Relaxed structures from a DFT study of W(CO)6 adsorbed on chlorinated monoclinic HfO2(-111), with 2.3 terminal Cl and 6.9 bridging Cl per nm²

They can include metastable forms and reference structures, such as a clean host or a free molecule. Learned potentials proposed many of the starting structures, and made any amorphous part.

A slab (C6Cl24Hf36O66W), relaxed in r2SCAN+rVV10 with the first 42 atoms held:
133
Lattice="11.8704 0 0 -4.9449 11.0328 0 0 0 32" pbc="T T F"
Cl 4.511 2.11 5
Cl -1.092 5.788 5.001
Cl 5.171 9.465 5
Cl -0.351 2.509 5.469
Cl 5.913 6.187 5.468
Cl 0.31 9.863 5.469
Cl 7.944 3.608 5.684
Cl 2.34 7.286 5.684
Cl -3.265 10.963 5.684
Cl 7.888 0.628 5.99
Cl 2.283 4.305 5.99
Cl -3.322 7.982 5.99
O 10.39 0.469 7.192
Hf 9.594 2.335 7.177
O 4.785 4.146 7.191
Hf 3.989 6.012 7.177
O -0.821 7.824 7.192
Hf -1.616 9.69 7.177
Hf 3.752 2.41 7.281
Hf -1.853 6.087 7.281
Hf 4.412 9.765 7.281
O 4.139 0.48 7.472
O -1.466 4.158 7.473
O 4.799 7.835 7.473
Hf 6.124 0.074 7.667
Hf 0.519 3.752 7.667
Hf 6.784 7.429 7.666
O 1.78 2.051 7.759
O 8.045 5.729 7.76
O 2.44 9.406 7.759
Hf 0.452 0.42 7.875
Hf 6.717 4.098 7.874
Hf 1.112 7.775 7.874
O 5.896 2.092 8.122
O 0.29 5.77 8.122
O 6.556 9.447 8.122
O -0.585 2.196 8.509
O 5.681 5.873 8.509
O 0.076 9.551 8.509
O 8.383 2.891 8.671
O 2.777 6.569 8.671
O -2.828 10.246 8.671
O 3.76 2.922 9.388
O -1.846 6.598 9.388
O 4.42 10.276 9.389
O 6.624 0.19 9.748
O 1.018 3.868 9.747
O 7.284 7.545 9.748
O 0.229 0.289 9.986
O 6.495 3.966 9.986
O 0.889 7.644 9.985
Hf 5.438 2.033 10.284
Hf -0.167 5.71 10.283
Hf 6.099 9.387 10.283
O 4.192 0.409 10.451
O -1.414 4.087 10.452
O 4.852 7.764 10.451
Hf -0.273 2.316 10.622
Hf 5.992 5.993 10.623
Hf 0.387 9.67 10.622
Hf 8.527 3.477 10.668
Hf 2.922 7.154 10.666
Hf -2.683 10.833 10.666
O 9.672 1.69 10.829
O 4.067 5.369 10.828
O -1.538 9.047 10.828
Hf 8.428 0.061 10.981
Hf 2.824 3.739 10.982
Hf -2.781 7.417 10.981
O 1.754 1.821 11.295
O 8.019 5.496 11.296
O 2.415 9.175 11.294
O 7.238 1.907 11.518
O 1.634 5.586 11.515
O -3.972 9.265 11.516
O 4.497 2.843 11.885
O -1.109 6.521 11.883
O 5.156 10.195 11.885
O -0.124 2.906 12.643
O 6.142 6.583 12.642
O 0.539 10.262 12.642
O 8.843 3.584 12.751
O 3.24 7.264 12.751
O -2.364 10.944 12.75
O 7.977 -0.001 13.145
O 2.369 3.679 13.146
O -3.235 7.357 13.142
Hf 1.547 1.679 13.412
Hf 7.811 5.355 13.414
Hf 2.207 9.031 13.409
O 0.208 0.061 13.505
O 6.473 3.735 13.51
O 0.867 7.414 13.502
Hf 7.731 2.021 13.572
Hf 2.124 5.7 13.571
Hf -3.477 9.378 13.57
O 9.717 1.621 13.812
O 4.11 5.3 13.808
O -1.492 8.98 13.803
Hf 4.5 3.37 13.994
Hf -1.107 7.048 13.99
Hf 5.161 10.722 13.987
O 3.462 1.631 14.117
Hf -1.354 3.444 14.137
O -2.142 5.306 14.109
Hf 4.913 7.121 14.138
O 4.119 8.984 14.125
Hf -0.694 10.801 14.134
Cl 5.986 1.46 15.264
Cl 0.373 5.154 15.27
Cl 6.646 8.827 15.256
Cl 0.316 2.172 15.607
Cl 6.577 5.85 15.606
Cl 0.966 9.508 15.605
Cl 8.588 3.262 15.811
Cl 2.975 6.927 15.801
Cl -2.618 10.616 15.81
Cl 3.789 3.667 16.292
Cl -1.86 7.348 16.273
Cl 4.446 11.029 16.289
O 5.152 8.11 17.991
O 6.644 0.297 18.308
O 0.826 6.803 18.336
C 4.27 8.382 18.669
C 1.504 7.529 18.903
C 2.088 10.408 18.862
W 2.73 8.794 19.95
C 3.971 10.041 21.001
C 3.334 7.217 21.109
C 1.215 9.154 21.283
O 4.667 10.735 21.583
O 3.667 6.341 21.762
O 0.373 9.349 22.03

A slab (C6Cl24Hf36O66W), relaxed in r2SCAN+rVV10 with the first 42 atoms held:
133
Lattice="11.8704 0 0 -4.9449 11.0328 0 0 0 32" pbc="T T F"
Cl 4.511 2.11 5
Cl -1.092 5.788 5.001
Cl 5.171 9.465 5
Cl -0.351 2.509 5.469
Cl 5.913 6.187 5.468
Cl 0.31 9.863 5.469
Cl 7.944 3.608 5.684
Cl 2.34 7.286 5.684
Cl -3.265 10.963 5.684
Cl 7.888 0.628 5.99
Cl 2.283 4.305 5.99
Cl -3.322 7.982 5.99
O 10.39 0.469 7.192
Hf 9.594 2.335 7.177
O 4.785 4.146 7.191
Hf 3.989 6.012 7.177
O -0.821 7.824 7.192
Hf -1.616 9.69 7.177
Hf 3.752 2.41 7.281
Hf -1.853 6.087 7.281
Hf 4.412 9.765 7.281
O 4.139 0.48 7.472
O -1.466 4.158 7.473
O 4.799 7.835 7.473
Hf 6.124 0.074 7.667
Hf 0.519 3.752 7.667
Hf 6.784 7.429 7.666
O 1.78 2.051 7.759
O 8.045 5.729 7.76
O 2.44 9.406 7.759
Hf 0.452 0.42 7.875
Hf 6.717 4.098 7.874
Hf 1.112 7.775 7.874
O 5.896 2.092 8.122
O 0.29 5.77 8.122
O 6.556 9.447 8.122
O -0.585 2.196 8.509
O 5.681 5.873 8.509
O 0.076 9.551 8.509
O 8.383 2.891 8.671
O 2.777 6.569 8.671
O -2.828 10.246 8.671
O 3.76 2.921 9.389
O -1.846 6.599 9.389
O 4.42 10.276 9.388
O 6.624 0.19 9.748
O 1.019 3.868 9.747
O 7.283 7.545 9.747
O 0.229 0.289 9.985
O 6.495 3.967 9.985
O 0.889 7.644 9.986
Hf 5.439 2.032 10.283
Hf -0.167 5.711 10.285
Hf 6.098 9.387 10.283
O 4.192 0.409 10.45
O -1.413 4.087 10.451
O 4.851 7.764 10.451
Hf -0.273 2.315 10.622
Hf 5.992 5.993 10.623
Hf 0.387 9.67 10.623
Hf 8.527 3.478 10.667
Hf 2.922 7.154 10.668
Hf -2.682 10.832 10.667
O 9.672 1.692 10.828
O 4.067 5.368 10.829
O -1.538 9.047 10.828
Hf 8.429 0.062 10.981
Hf 2.823 3.739 10.981
Hf -2.781 7.417 10.982
O 1.755 1.819 11.294
O 8.019 5.498 11.295
O 2.414 9.174 11.296
O 7.238 1.91 11.516
O 1.632 5.585 11.517
O -3.972 9.264 11.515
O 4.496 2.84 11.885
O -1.109 6.521 11.885
O 5.157 10.199 11.882
O -0.121 2.906 12.642
O 6.141 6.583 12.643
O 0.536 10.261 12.642
O 8.845 3.588 12.75
O 3.238 7.261 12.751
O -2.365 10.942 12.751
O 7.975 0.001 13.142
O 2.372 3.677 13.145
O -3.237 7.357 13.146
Hf 1.547 1.676 13.409
Hf 7.812 5.357 13.412
Hf 2.206 9.033 13.413
O 0.207 0.059 13.502
O 6.473 3.739 13.505
O 0.867 7.413 13.51
Hf 7.733 2.022 13.571
Hf 2.126 5.699 13.572
Hf -3.481 9.378 13.571
O 9.718 1.625 13.802
O 4.111 5.299 13.813
O -1.495 8.978 13.808
Hf 4.501 3.367 13.987
Hf -1.105 7.048 13.994
Hf 5.158 10.725 13.989
O 3.459 1.629 14.125
Hf -1.355 3.446 14.134
O -2.143 5.309 14.116
Hf 4.911 7.121 14.138
O 4.124 8.983 14.107
Hf -0.692 10.799 14.138
Cl 5.986 1.472 15.257
Cl 0.38 5.137 15.263
Cl 6.638 8.832 15.269
Cl 0.305 2.153 15.605
Cl 6.582 5.851 15.607
Cl 0.973 9.528 15.606
Cl 8.593 3.262 15.811
Cl 2.982 6.939 15.811
Cl -2.629 10.605 15.801
Cl 3.788 3.674 16.29
Cl -1.816 7.345 16.292
Cl 4.395 11.025 16.269
O 4.484 0.764 18.013
O 1.04 3.99 18.304
O 7.073 10.489 18.301
C 3.593 1.031 18.681
C 0.821 0.18 18.875
C 1.415 3.062 18.855
W 2.035 1.438 19.943
C 3.262 2.677 21.02
C -2.329 10.889 21.106
C 0.499 1.797 21.251
O 3.948 3.368 21.618
O -2.011 10.011 21.764
O -0.356 1.991 21.983

A slab (C6Cl24Hf36O66W), relaxed in r2SCAN+rVV10 with the first 42 atoms held:
133
Lattice="11.8704 0 0 -4.9449 11.0328 0 0 0 32" pbc="T T F"
Cl 4.511 2.11 5
Cl -1.092 5.788 5.001
Cl 5.171 9.465 5
Cl -0.351 2.509 5.469
Cl 5.913 6.187 5.468
Cl 0.31 9.863 5.469
Cl 7.944 3.608 5.684
Cl 2.34 7.286 5.684
Cl -3.265 10.963 5.684
Cl 7.888 0.628 5.99
Cl 2.283 4.305 5.99
Cl -3.322 7.982 5.99
O 10.39 0.469 7.192
Hf 9.594 2.335 7.177
O 4.785 4.146 7.191
Hf 3.989 6.012 7.177
O -0.821 7.824 7.192
Hf -1.616 9.69 7.177
Hf 3.752 2.41 7.281
Hf -1.853 6.087 7.281
Hf 4.412 9.765 7.281
O 4.139 0.48 7.472
O -1.466 4.158 7.473
O 4.799 7.835 7.473
Hf 6.124 0.074 7.667
Hf 0.519 3.752 7.667
Hf 6.784 7.429 7.666
O 1.78 2.051 7.759
O 8.045 5.729 7.76
O 2.44 9.406 7.759
Hf 0.452 0.42 7.875
Hf 6.717 4.098 7.874
Hf 1.112 7.775 7.874
O 5.896 2.092 8.122
O 0.29 5.77 8.122
O 6.556 9.447 8.122
O -0.585 2.196 8.509
O 5.681 5.873 8.509
O 0.076 9.551 8.509
O 8.383 2.891 8.671
O 2.777 6.569 8.671
O -2.828 10.246 8.671
O 3.76 2.921 9.387
O -1.846 6.599 9.388
O 4.419 10.276 9.389
O 6.624 0.19 9.747
O 1.018 3.868 9.747
O 7.284 7.545 9.748
O 0.229 0.289 9.986
O 6.495 3.966 9.985
O 0.889 7.645 9.985
Hf 5.44 2.032 10.282
Hf -0.168 5.71 10.284
Hf 6.098 9.387 10.284
O 4.192 0.41 10.451
O -1.414 4.087 10.451
O 4.852 7.764 10.452
Hf -0.274 2.315 10.622
Hf 5.992 5.993 10.623
Hf 0.387 9.67 10.622
Hf 8.527 3.476 10.668
Hf 2.922 7.155 10.667
Hf -2.682 10.832 10.666
O 9.672 1.691 10.828
O 4.067 5.369 10.828
O -1.538 9.046 10.828
Hf 8.43 0.062 10.983
Hf 2.822 3.741 10.978
Hf -2.781 7.417 10.981
O 1.755 1.82 11.294
O 8.02 5.497 11.296
O 2.415 9.175 11.296
O 7.238 1.908 11.518
O 1.632 5.588 11.515
O -3.972 9.263 11.515
O 4.498 2.847 11.88
O -1.108 6.521 11.884
O 5.156 10.197 11.884
O -0.122 2.905 12.641
O 6.142 6.583 12.644
O 0.537 10.26 12.642
O -2.366 10.939 12.748
O 8.845 3.585 12.751
O 3.239 7.263 12.752
O 7.974 0.001 13.148
O 2.371 3.679 13.138
O -3.234 7.356 13.144
Hf 1.546 1.677 13.41
Hf 7.813 5.355 13.412
Hf 2.207 9.033 13.412
O 0.208 0.06 13.505
O 6.474 3.737 13.504
O 0.867 7.414 13.508
Hf 7.733 2.022 13.576
Hf 2.126 5.699 13.572
Hf -3.479 9.378 13.568
O 9.718 1.622 13.806
O 4.111 5.301 13.811
O -1.494 8.978 13.811
Hf 4.5 3.368 13.975
Hf -1.106 7.046 13.993
Hf 5.161 10.724 13.994
O 3.467 1.627 14.1
Hf -1.353 3.444 14.137
O -2.143 5.307 14.114
Hf 4.912 7.122 14.139
O 4.122 8.984 14.117
Hf -0.693 10.798 14.136
Cl 5.979 1.481 15.273
Cl 0.377 5.145 15.263
Cl 6.649 8.82 15.256
Cl 0.313 2.169 15.605
Cl 6.571 5.837 15.611
Cl 0.977 9.53 15.607
Cl 8.591 3.26 15.81
Cl 2.974 6.937 15.806
Cl -2.619 10.621 15.81
Cl 3.722 3.653 16.259
Cl -1.826 7.343 16.288
Cl 4.439 11.024 16.285
O 5.314 7.934 17.989
O 1.696 5.121 18.442
O 6.155 3.563 18.559
C 4.964 7.139 18.736
C 2.676 5.323 18.994
C 5.491 4.328 19.088
W 4.367 5.729 20.084
C 3.297 7.154 21.09
C 5.989 6.168 21.253
C 3.783 4.304 21.439
O 2.706 7.956 21.649
O 6.884 6.421 21.916
O 3.454 3.511 22.193

A slab (C6Cl24Hf36O66W), relaxed in r2SCAN+rVV10 with the first 42 atoms held:
133
Lattice="11.8704 0 0 -4.9449 11.0328 0 0 0 32" pbc="T T F"
Cl 4.511 2.11 5
Cl -1.092 5.788 5.001
Cl 5.171 9.465 5
Cl -0.351 2.509 5.469
Cl 5.913 6.187 5.468
Cl 0.31 9.863 5.469
Cl 7.944 3.608 5.684
Cl 2.34 7.286 5.684
Cl -3.265 10.963 5.684
Cl 7.888 0.628 5.99
Cl 2.283 4.305 5.99
Cl -3.322 7.982 5.99
O 10.39 0.469 7.192
Hf 9.594 2.335 7.177
O 4.785 4.146 7.191
Hf 3.989 6.012 7.177
O -0.821 7.824 7.192
Hf -1.616 9.69 7.177
Hf 3.752 2.41 7.281
Hf -1.853 6.087 7.281
Hf 4.412 9.765 7.281
O 4.139 0.48 7.472
O -1.466 4.158 7.473
O 4.799 7.835 7.473
Hf 6.124 0.074 7.667
Hf 0.519 3.752 7.667
Hf 6.784 7.429 7.666
O 1.78 2.051 7.759
O 8.045 5.729 7.76
O 2.44 9.406 7.759
Hf 0.452 0.42 7.875
Hf 6.717 4.098 7.874
Hf 1.112 7.775 7.874
O 5.896 2.092 8.122
O 0.29 5.77 8.122
O 6.556 9.447 8.122
O -0.585 2.196 8.509
O 5.681 5.873 8.509
O 0.076 9.551 8.509
O 8.383 2.891 8.671
O 2.777 6.569 8.671
O -2.828 10.246 8.671
O 3.76 2.92 9.387
O -1.846 6.599 9.389
O 4.42 10.276 9.388
O 6.624 0.19 9.747
O 1.019 3.868 9.747
O 7.284 7.545 9.747
O 0.229 0.289 9.986
O 6.495 3.966 9.985
O 0.89 7.645 9.986
Hf 5.44 2.031 10.28
Hf -0.168 5.711 10.285
Hf 6.099 9.387 10.284
O 4.192 0.409 10.451
O -1.413 4.087 10.45
O 4.851 7.764 10.451
Hf -0.273 2.314 10.623
Hf 5.993 5.993 10.623
Hf 0.387 9.671 10.624
Hf 8.528 3.478 10.667
Hf 2.922 7.155 10.668
Hf -2.682 10.832 10.668
O 9.672 1.691 10.829
O 4.066 5.368 10.827
O -1.537 9.047 10.828
Hf 8.43 0.061 10.982
Hf 2.821 3.74 10.977
Hf -2.781 7.417 10.982
O 1.755 1.819 11.295
O 8.021 5.498 11.295
O 2.414 9.175 11.297
O 7.239 1.908 11.515
O 1.632 5.587 11.518
O -3.972 9.262 11.516
O 4.497 2.843 11.879
O -1.108 6.522 11.884
O 5.156 10.198 11.883
O -0.122 2.904 12.642
O 6.144 6.585 12.642
O 0.535 10.26 12.645
O 8.848 3.587 12.75
O 3.237 7.262 12.752
O -2.366 10.939 12.75
O 7.976 0.002 13.146
O 2.372 3.677 13.138
O -3.234 7.356 13.146
Hf 1.547 1.675 13.412
Hf 7.815 5.357 13.412
Hf 2.207 9.033 13.414
O 0.206 0.056 13.504
O 6.476 3.739 13.496
O 0.869 7.412 13.513
Hf 7.735 2.023 13.57
Hf 2.127 5.697 13.574
Hf -3.479 9.377 13.572
O 9.718 1.623 13.809
O 4.113 5.299 13.803
O -1.494 8.978 13.811
Hf 4.503 3.367 13.967
Hf -1.104 7.047 13.995
Hf 5.16 10.724 13.992
O 3.465 1.627 14.111
Hf -1.351 3.444 14.137
O -2.14 5.307 14.115
Hf 4.912 7.12 14.136
O 4.124 8.983 14.113
Hf -0.692 10.797 14.144
Cl 5.984 1.483 15.261
Cl 0.381 5.142 15.269
Cl 6.644 8.818 15.267
Cl 0.313 2.164 15.604
Cl 6.573 5.837 15.606
Cl 0.982 9.534 15.608
Cl 8.591 3.261 15.811
Cl 2.989 6.936 15.815
Cl -2.633 10.613 15.803
Cl 3.739 3.674 16.254
Cl -1.821 7.345 16.289
Cl 4.441 11.02 16.288
O 4.492 0.758 18.05
O 1.094 3.847 18.468
C 4.146 1.527 18.826
O 5.41 5.114 18.927
C 1.982 3.49 19.092
C 4.746 4.31 19.394
W 3.558 2.872 20.249
C 2.364 1.438 21.092
C 5.124 2.279 21.428
O 1.696 0.636 21.557
C 2.993 4.205 21.7
O 5.997 1.952 22.088
O 2.682 4.945 22.513

A slab (C6Cl24Hf36O66W), relaxed in r2SCAN+rVV10 with the first 42 atoms held:
133
Lattice="11.8704 0 0 -4.9449 11.0328 0 0 0 32" pbc="T T F"
Cl 4.511 2.11 5
Cl -1.092 5.788 5.001
Cl 5.171 9.465 5
Cl -0.351 2.509 5.469
Cl 5.913 6.187 5.468
Cl 0.31 9.863 5.469
Cl 7.944 3.608 5.684
Cl 2.34 7.286 5.684
Cl -3.265 10.963 5.684
Cl 7.888 0.628 5.99
Cl 2.283 4.305 5.99
Cl -3.322 7.982 5.99
O 10.39 0.469 7.192
Hf 9.594 2.335 7.177
O 4.785 4.146 7.191
Hf 3.989 6.012 7.177
O -0.821 7.824 7.192
Hf -1.616 9.69 7.177
Hf 3.752 2.41 7.281
Hf -1.853 6.087 7.281
Hf 4.412 9.765 7.281
O 4.139 0.48 7.472
O -1.466 4.158 7.473
O 4.799 7.835 7.473
Hf 6.124 0.074 7.667
Hf 0.519 3.752 7.667
Hf 6.784 7.429 7.666
O 1.78 2.051 7.759
O 8.045 5.729 7.76
O 2.44 9.406 7.759
Hf 0.452 0.42 7.875
Hf 6.717 4.098 7.874
Hf 1.112 7.775 7.874
O 5.896 2.092 8.122
O 0.29 5.77 8.122
O 6.556 9.447 8.122
O -0.585 2.196 8.509
O 5.681 5.873 8.509
O 0.076 9.551 8.509
O 8.383 2.891 8.671
O 2.777 6.569 8.671
O -2.828 10.246 8.671
O 3.765 2.927 9.371
O -1.837 6.594 9.382
O 4.42 10.284 9.384
O 6.617 0.183 9.743
O 1.017 3.874 9.749
O 7.291 7.546 9.739
O 0.228 0.292 9.997
O 6.493 3.972 9.986
O 0.888 7.647 9.983
Hf -0.137 5.693 10.245
Hf 5.444 2.027 10.271
Hf 6.096 9.405 10.283
O 4.186 0.401 10.444
O 4.862 7.767 10.434
O -1.403 4.095 10.46
Hf 5.992 5.988 10.628
Hf 0.382 9.668 10.626
Hf -0.29 2.343 10.713
Hf 8.531 3.492 10.682
Hf 2.934 7.175 10.652
Hf -2.687 10.836 10.663
O 4.072 5.374 10.841
O -1.544 9.03 10.842
O 9.668 1.699 10.864
Hf -2.811 7.409 10.943
Hf 8.43 0.07 10.97
Hf 2.832 3.733 10.958
O 1.756 1.825 11.278
O 8.027 5.504 11.287
O 2.419 9.19 11.287
O 7.235 1.914 11.476
O 1.647 5.602 11.482
O -3.979 9.251 11.513
O 4.48 2.81 11.861
O -1.107 6.49 11.861
O 5.166 10.211 11.884
O 6.164 6.596 12.64
O 3.287 7.3 12.731
O 0.528 10.244 12.652
O -0.164 2.861 12.759
O 8.839 3.612 12.764
O -2.366 10.904 12.755
O 8.011 0.031 13.129
O 2.4 3.7 13.116
O -3.205 7.323 13.121
Hf 1.505 1.701 13.393
O 6.416 3.761 13.426
Hf 7.819 5.323 13.422
O 0.894 7.446 13.401
Hf 2.226 9.056 13.403
O 0.213 0.045 13.539
Hf 7.731 2.06 13.526
Hf 2.178 5.721 13.505
Hf -3.482 9.358 13.542
O 4.138 5.315 13.822
Hf -1.068 6.984 13.806
O -1.508 8.908 13.89
O 9.701 1.676 14
Hf 4.475 3.358 13.965
Hf 5.158 10.768 14.013
O 3.423 1.615 14.128
Hf 4.931 7.148 14.13
O 4.134 9.018 14.139
Hf -0.724 10.785 14.139
O -2.146 5.31 14.27
Hf -1.387 3.438 14.633
Cl 5.947 1.364 15.157
Cl 0.48 5.276 15.188
Cl 6.679 8.82 15.258
Cl 0.639 2.178 15.634
Cl 6.59 5.893 15.615
Cl 0.954 9.45 15.613
Cl 8.16 3.258 15.7
Cl 3.03 6.961 15.811
Cl -2.541 10.491 15.907
O -1.643 7.296 16.043
Cl 3.946 3.662 16.304
Cl 4.591 11.007 16.363
Cl -1.29 3.947 17.112
C -1.916 7.352 17.175
O 6.982 9.317 18.535
C 7.901 8.672 18.735
O 7.699 4.91 18.963
C 8.373 5.825 19.025
W -2.314 7.516 19.107
C -1.165 9.215 19.113
O -0.53 10.162 19.073
C -0.658 6.362 19.526
O 0.267 5.742 19.763
C -2.654 7.711 21.149
O -2.827 7.824 22.268
